Relaxed surfaces of Ge2Se3 (P-31m)

Miller indices refer to the conventional cell with roughly a = 6.5 Å, c = 7.3 Å. A slab's termination, or an adsorbate's site, needn't be the most stable one. Unless it was free, the lattice is the bulk crystal's, which may come from another functional.

A (0001) slab (8 Ge and 12 Se atoms), relaxed in r2SCAN+rVV10:
20
Lattice="6.4962 0 0 -3.2481 5.6258 0 0 0 25.686" pbc="T T F"
Se 4.357 0 6.899
Se 1.07 1.853 6.899
Se -2.178 3.773 6.899
Ge 3.248 1.875 7.818
Ge 0 3.751 7.818
Ge 3.248 1.875 10.26
Ge 0 3.751 10.26
Se 2.113 0 11.159
Se -1.056 1.83 11.159
Se 2.192 3.796 11.159
Se 4.384 0 14.527
Se 1.056 1.83 14.527
Se -2.192 3.796 14.527
Ge 3.248 1.875 15.426
Ge 0 3.751 15.426
Ge 3.248 1.875 17.868
Ge 0 3.751 17.868
Se 2.14 0 18.787
Se -1.07 1.853 18.787
Se 2.178 3.773 18.787
